Relaxed surfaces of YCo2Fe2B (Cmmm)

Miller indices refer to the conventional cell with roughly a = 5.0 Å, b = 8.8 Å, c = 6.8 Å. A slab's termination, or an adsorbate's site, needn't be the most stable one. Unless it was free, the lattice is the bulk crystal's, which may come from another functional.

A (001) slab (4 B, 8 Co, 8 Fe and 4 Y atoms, net moment 0.6 μB), relaxed in r2SCAN with the first 12 atoms held:
24
Lattice="5.107 0 0 2.5535 4.3519 0 0 0 27.2779" pbc="T T F"
Y 0 0 6.386
Co 2.553 1.375 6.499
Co 5.107 2.977 6.499
Fe 1.277 2.176 8.328
Fe 3.83 2.176 8.328
Co 2.553 0 8.388
Y 0 0 9.884
B 2.553 1.454 9.884
B 5.107 2.898 9.884
Co 2.553 0 11.362
Fe 1.277 2.176 11.409
Fe 3.83 2.176 11.409
Y 0 0 13.389
Co 2.553 1.404 13.363
Co 5.107 2.948 13.363
Fe 1.277 2.176 15.313
Fe 3.83 2.176 15.313
Co 2.553 0 15.395
B 2.553 1.478 16.849
B 5.107 2.873 16.849
Y 0 0 16.94
Co 2.553 0 18.203
Fe 1.277 2.176 18.418
Fe 3.83 2.176 18.418

A (001) slab with CO2H added as an adsorbate (12 B, 1 C, 24 Co, 24 Fe, 1 H, 2 O and 12 Y atoms, net moment 0.8 μB), relaxed in r2SCAN with the first 36 atoms held:
76
Lattice="0 8.7037 0 -7.6604 -4.3519 0 0 0 27.2779" pbc="T T F"
Y -5.107 0 6.386
Y 0 0 6.386
Y -2.553 4.352 6.386
Co -2.553 -1.375 6.499
Co -2.553 1.375 6.499
Co -5.107 2.977 6.499
Co 0 2.977 6.499
Co -5.107 5.727 6.499
Co 0 5.727 6.499
Fe -6.384 -2.176 8.328
Fe -3.83 -2.176 8.328
Fe -6.384 2.176 8.328
Fe -3.83 2.176 8.328
Fe -1.277 2.176 8.328
Fe -1.277 6.528 8.328
Co -2.553 0 8.388
Co -5.107 4.352 8.388
Co 0 4.352 8.388
B -5.107 -2.898 9.884
Y -5.107 0 9.884
Y 0 0 9.884
B -2.553 1.454 9.884
B -5.107 2.898 9.884
B 0 2.898 9.884
Y -2.553 4.352 9.884
B 0 5.806 9.884
B -2.553 7.25 9.884
Fe -6.384 -2.176 11.409
Fe -3.83 -2.176 11.409
Co -2.553 0 11.362
Fe -6.384 2.176 11.409
Fe -3.83 2.176 11.409
Fe -1.277 2.176 11.409
Co -5.107 4.352 11.362
Co 0 4.352 11.362
Fe -1.277 6.528 11.409
Co -7.653 -1.414 13.363
Co -2.555 -1.42 13.366
Y -5.105 0.005 13.376
Co -2.555 1.39 13.356
Co -5.097 2.97 13.378
Y -7.66 4.345 13.391
Y -2.554 4.346 13.398
Co -0.009 5.729 13.353
Co -5.107 5.768 13.378
Fe -6.374 -2.176 15.32
Fe -3.839 -2.176 15.315
Fe -6.401 2.158 15.277
Fe -3.815 2.165 15.313
Fe -1.25 2.185 15.3
Fe -1.292 6.534 15.318
Co -2.544 0.012 15.383
Co -5.108 4.341 15.447
Co -0.001 4.36 15.396
B -2.49 1.491 16.833
B -5.145 2.814 16.823
B -0.002 5.842 16.843
Y -7.651 -4.333 16.944
B -5.104 -2.873 16.877
Y -5.119 0.002 16.906
B -0.001 2.861 16.872
B -2.572 7.223 16.857
Y -2.536 4.369 16.957
Co -7.641 0.015 18.197
Co -2.533 -0.001 18.194
Co -5.108 4.314 18.152
Fe -3.806 2.145 18.277
Fe -1.273 6.552 18.388
Fe -6.415 -2.109 18.469
Fe -3.805 -2.103 18.475
Fe -6.396 2.164 18.461
Fe -1.273 2.178 18.498
C -5.049 5.007 19.854
O -5.119 -2.39 20.004
H -4.872 3.45 20.847
O -4.937 4.399 21.032

A (001) slab with CO2H added as an adsorbate (12 B, 1 C, 24 Co, 24 Fe, 1 H, 2 O and 12 Y atoms, net moment 1.7 μB), relaxed in r2SCAN with the first 36 atoms held:
76
Lattice="0 8.7037 0 -7.6604 -4.3519 0 0 0 27.2779" pbc="T T F"
Fe -6.384 -2.176 6.369
Fe -3.83 -2.176 6.369
Fe -6.384 2.176 6.369
Fe -3.83 2.176 6.369
Fe -1.277 2.176 6.369
Fe -1.277 6.528 6.369
Co -2.553 0 6.578
Co -5.107 4.352 6.578
Co 0 4.352 6.578
Y -5.107 0 7.849
Y 0 0 7.849
Y -2.553 4.352 7.849
B -5.107 -2.877 7.936
B -2.553 1.475 7.936
B -5.107 2.877 7.936
B 0 2.877 7.936
B 0 5.827 7.936
B -2.553 7.229 7.936
Co -2.553 0 9.403
Co -5.107 4.352 9.403
Co 0 4.352 9.403
Fe -6.384 -2.176 9.467
Fe -3.83 -2.176 9.467
Fe -6.384 2.176 9.467
Fe -3.83 2.176 9.467
Fe -1.277 2.176 9.467
Fe -1.277 6.528 9.467
Co -2.553 -1.425 11.409
Y -5.107 0 11.409
Y 0 0 11.409
Co -2.553 1.425 11.409
Co -5.107 2.927 11.409
Co 0 2.927 11.409
Y -2.553 4.352 11.409
Co -5.107 5.777 11.409
Co 0 5.777 11.409
Fe -6.384 -2.176 13.376
Fe -3.829 -2.171 13.371
Co -7.659 -0.003 13.425
Co -2.553 0 13.409
Fe -6.39 2.173 13.359
Fe -3.834 2.172 13.367
Fe -1.277 2.175 13.371
Co -5.111 4.355 13.432
Fe -1.277 6.533 13.369
B -5.1 -2.885 14.889
Y -5.109 0.01 14.908
B -2.555 1.466 14.885
B -5.117 2.878 14.883
B -0.005 2.895 14.888
Y -2.546 4.358 14.889
B -0.001 5.812 14.904
B -2.556 7.242 14.892
Y -0.007 8.689 14.914
Fe -6.389 -2.179 16.4
Fe -3.833 -2.172 16.45
Co -2.555 0.009 16.377
Fe -3.832 2.19 16.435
Fe -1.275 2.181 16.44
Co -0.001 4.345 16.41
Co -5.1 4.359 16.355
Fe -6.385 2.172 16.458
Fe -1.279 6.527 16.457
Co -2.514 -1.334 18.267
Co -7.647 1.42 18.288
Co -2.587 1.387 18.251
Co -0.009 2.885 18.303
Co -5.111 2.974 18.258
Co -5.14 5.708 18.298
Y -2.568 4.399 18.369
Y -7.639 -4.299 18.549
Y -5.109 -0.051 18.479
C -6.103 -2.296 19.769
O -7.31 -2.604 20.145
O -5.576 -1.228 20.565
H -6.288 -0.946 21.167

A (001) slab with CO2H added as an adsorbate (12 B, 1 C, 24 Co, 24 Fe, 1 H, 2 O and 12 Y atoms, net moment 1.9 μB), relaxed in r2SCAN with the first 36 atoms held:
76
Lattice="0 8.7037 0 -7.6604 -4.3519 0 0 0 27.2779" pbc="T T F"
Fe -6.384 -2.176 6.369
Fe -3.83 -2.176 6.369
Fe -6.384 2.176 6.369
Fe -3.83 2.176 6.369
Fe -1.277 2.176 6.369
Fe -1.277 6.528 6.369
Co -2.553 0 6.578
Co -5.107 4.352 6.578
Co 0 4.352 6.578
Y -5.107 0 7.849
Y 0 0 7.849
Y -2.553 4.352 7.849
B -5.107 -2.877 7.936
B -2.553 1.475 7.936
B -5.107 2.877 7.936
B 0 2.877 7.936
B 0 5.827 7.936
B -2.553 7.229 7.936
Co -2.553 0 9.403
Co -5.107 4.352 9.403
Co 0 4.352 9.403
Fe -6.384 -2.176 9.467
Fe -3.83 -2.176 9.467
Fe -6.384 2.176 9.467
Fe -3.83 2.176 9.467
Fe -1.277 2.176 9.467
Fe -1.277 6.528 9.467
Co -2.553 -1.425 11.409
Y -5.107 0 11.409
Y 0 0 11.409
Co -2.553 1.425 11.409
Co -5.107 2.927 11.409
Co 0 2.927 11.409
Y -2.553 4.352 11.409
Co -5.107 5.777 11.409
Co 0 5.777 11.409
Fe -6.386 -2.177 13.369
Fe -3.833 -2.173 13.369
Co -7.659 -0.008 13.434
Co -2.552 0 13.408
Fe -6.391 2.17 13.355
Fe -3.829 2.169 13.367
Fe -1.275 2.174 13.373
Co -5.112 4.354 13.436
Fe -1.281 6.532 13.368
B -5.108 -2.881 14.889
B -7.658 -1.47 14.902
Y -5.106 0.004 14.901
B -2.55 1.462 14.889
B -5.12 2.866 14.874
Y -2.545 4.354 14.891
B -0.004 5.817 14.898
B -2.561 7.246 14.889
Y -0.009 8.695 14.911
Co -5.103 4.35 16.318
Fe -6.376 -2.184 16.439
Fe -3.828 -2.175 16.446
Co -7.657 -0.021 16.405
Co -2.553 0.008 16.38
Fe -3.833 2.18 16.43
Fe -1.283 6.532 16.444
Fe -6.392 2.169 16.461
Fe -1.275 2.187 16.464
Co -5.12 2.977 18.246
Co -2.509 -1.319 18.277
Co -2.629 1.373 18.265
Co -5.045 5.58 18.309
Co -0.01 5.761 18.275
Y -5.122 -0.059 18.444
Co -0.167 3.049 18.368
Y -2.598 4.415 18.386
Y -7.63 -4.264 18.513
C -5.947 -2.389 19.729
O -7.232 -2.449 19.953
H -4.411 -1.623 20.571
O -5.363 -1.405 20.579

A (001) slab with CO2H added as an adsorbate (12 B, 1 C, 24 Co, 24 Fe, 1 H, 2 O and 12 Y atoms, net moment 2.1 μB), relaxed in r2SCAN with the first 36 atoms held:
76
Lattice="0 8.7037 0 -7.6604 -4.3519 0 0 0 27.2779" pbc="T T F"
Fe -6.384 -2.176 6.369
Fe -3.83 -2.176 6.369
Fe -6.384 2.176 6.369
Fe -3.83 2.176 6.369
Fe -1.277 2.176 6.369
Fe -1.277 6.528 6.369
Co -2.553 0 6.578
Co -5.107 4.352 6.578
Co 0 4.352 6.578
Y -5.107 0 7.849
Y 0 0 7.849
Y -2.553 4.352 7.849
B -5.107 -2.877 7.936
B -2.553 1.475 7.936
B -5.107 2.877 7.936
B 0 2.877 7.936
B 0 5.827 7.936
B -2.553 7.229 7.936
Co -2.553 0 9.403
Co -5.107 4.352 9.403
Co 0 4.352 9.403
Fe -6.384 -2.176 9.467
Fe -3.83 -2.176 9.467
Fe -6.384 2.176 9.467
Fe -3.83 2.176 9.467
Fe -1.277 2.176 9.467
Fe -1.277 6.528 9.467
Co -2.553 -1.425 11.409
Y -5.107 0 11.409
Y 0 0 11.409
Co -2.553 1.425 11.409
Co -5.107 2.927 11.409
Co 0 2.927 11.409
Y -2.553 4.352 11.409
Co -5.107 5.777 11.409
Co 0 5.777 11.409
Fe -6.378 -2.174 13.367
Fe -3.831 -2.176 13.372
Co -7.658 -0.002 13.411
Co -2.557 -0.005 13.433
Fe -6.39 2.172 13.368
Fe -3.829 2.177 13.357
Fe -1.271 2.183 13.367
Co -5.106 4.362 13.43
Fe -1.285 6.526 13.372
B -5.1 -2.88 14.901
B -7.636 -1.459 14.896
Y -5.109 -0.003 14.903
Y -0.006 0.005 14.88
B -2.552 1.471 14.881
B -5.109 2.881 14.878
Y -2.548 4.35 14.898
B -0.017 5.808 14.89
B -2.564 7.245 14.901
Co -7.657 -0.003 16.39
Co -2.55 0.013 16.356
Fe -6.413 2.164 16.416
Fe -3.843 2.183 16.433
Fe -1.252 2.183 16.429
Co -5.117 4.349 16.367
Fe -6.35 -2.205 16.498
Fe -3.815 6.533 16.453
Fe -1.305 6.543 16.46
Co -2.544 1.488 18.22
Co -5.147 2.887 18.238
Y -0.082 -0.037 18.321
Co -7.637 1.363 18.274
Co -0.039 2.99 18.286
Y -5.038 -0.06 18.407
Y -2.603 4.432 18.435
Co -5.223 5.524 18.374
Co -2.379 7.311 18.433
O -3.602 -0.931 19.886
O -3.941 5.485 19.922
C -3.125 6.546 20.136
H -2.525 6.467 21.045
